Relaxed structures from a DFT study of these cases:
- a 2-atom Mn cluster on graphene
- a single Mn adatom on graphene
- a 3-atom Mn cluster on graphene
- a 4-atom Mn cluster on graphene
- a 5-atom Mn cluster on graphene
- a 6-atom Mn cluster on graphene

They can include metastable forms and reference structures, such as a clean host or a free molecule. Learned potentials proposed many of the starting structures, and made any amorphous part.

A slab (C50Mn6, net moment 3.5 μB), relaxed in PBEsol:
56
Lattice="12.294 0 0 6.147 10.6469 0 0 0 18.5294" pbc="T T F"
C 12.294 8.517 1.866
C 0 0.001 2.013
C 2.451 0.004 2.01
C 4.91 0.02 1.996
C 7.384 0.02 1.996
C 9.842 0.004 2.01
C 1.226 0.712 2.012
C 3.675 0.721 2.014
C 6.147 0.728 1.989
C 8.619 0.721 2.014
C 11.068 0.712 2.012
C 1.229 2.129 2.012
C 3.684 2.132 2.013
C 6.147 2.15 2.015
C 8.61 2.132 2.014
C 11.065 2.129 2.012
C 2.457 2.838 2.013
C 4.917 2.844 2.016
C 7.377 2.844 2.016
C 9.838 2.838 2.013
C 12.294 2.835 2.01
C 12.294 4.25 2.008
C 2.459 4.254 2.013
C 4.919 4.26 2.017
C 7.375 4.26 2.018
C 9.835 4.254 2.013
C 3.692 4.966 2.015
C 6.147 4.969 2.018
C 8.602 4.966 2.016
C 11.062 4.951 2.011
C 13.526 4.951 2.011
C 3.706 6.378 2.014
C 6.147 6.387 2.018
C 8.588 6.378 2.014
C 11.051 6.371 1.993
C 13.537 6.371 1.993
C 4.922 7.096 2.016
C 7.372 7.096 2.016
C 9.82 7.089 1.986
C 12.294 7.085 1.951
C 14.768 7.089 1.986
C 4.921 8.52 2.014
C 7.372 8.52 2.014
C 9.814 8.514 1.994
C 14.774 8.514 1.994
C 6.147 9.23 2.014
C 8.589 9.234 2.014
C 11.053 9.234 1.955
C 13.535 9.234 1.955
C 15.999 9.234 2.014
Mn 11.039 7.798 3.743
Mn 13.546 7.797 3.741
Mn 12.292 9.972 3.755
Mn 12.296 6.971 5.576
Mn 10.966 9.27 5.593
Mn 13.627 9.271 5.589

A slab (C50Mn6, net moment 3.3 μB), relaxed in rev-vdW-DF2:
56
Lattice="12.3195 0 0 6.1598 10.669 0 0 0 18.5679" pbc="T T F"
C 12.319 8.535 1.878
C 0 0.001 2.025
C 2.457 0.004 2.012
C 4.92 0.018 1.985
C 7.4 0.019 1.985
C 9.862 0.004 2.012
C 1.229 0.713 2.023
C 3.684 0.722 2.01
C 6.16 0.727 1.981
C 8.636 0.722 2.01
C 11.09 0.713 2.023
C 1.231 2.133 2.026
C 3.692 2.136 2.018
C 8.627 2.136 2.017
C 11.088 2.133 2.025
C 6.16 2.152 2.014
C 2.462 2.844 2.023
C 4.928 2.849 2.02
C 7.392 2.849 2.02
C 9.858 2.844 2.022
C 12.32 2.842 2.024
C 2.464 4.263 2.021
C 4.929 4.268 2.027
C 7.391 4.268 2.026
C 9.855 4.263 2.019
C 12.32 4.26 2.016
C 3.699 4.977 2.024
C 6.16 4.979 2.029
C 8.62 4.977 2.021
C 11.085 4.963 2.014
C 13.554 4.963 2.016
C 3.711 6.393 2.019
C 6.16 6.4 2.028
C 8.608 6.392 2.016
C 11.076 6.385 1.991
C 13.563 6.386 1.994
C 4.931 7.111 2.023
C 7.388 7.111 2.022
C 9.842 7.105 1.985
C 12.319 7.101 1.959
C 14.797 7.105 1.988
C 4.932 8.537 2.02
C 7.388 8.537 2.019
C 9.836 8.533 1.988
C 14.803 8.533 1.991
C 6.16 9.249 2.023
C 8.609 9.252 2.011
C 11.077 9.253 1.954
C 13.562 9.253 1.956
C 16.03 9.252 2.013
Mn 11.045 7.807 3.811
Mn 13.594 7.807 3.816
Mn 12.318 10.006 3.81
Mn 12.316 6.984 5.685
Mn 10.963 9.327 5.672
Mn 13.668 9.326 5.681
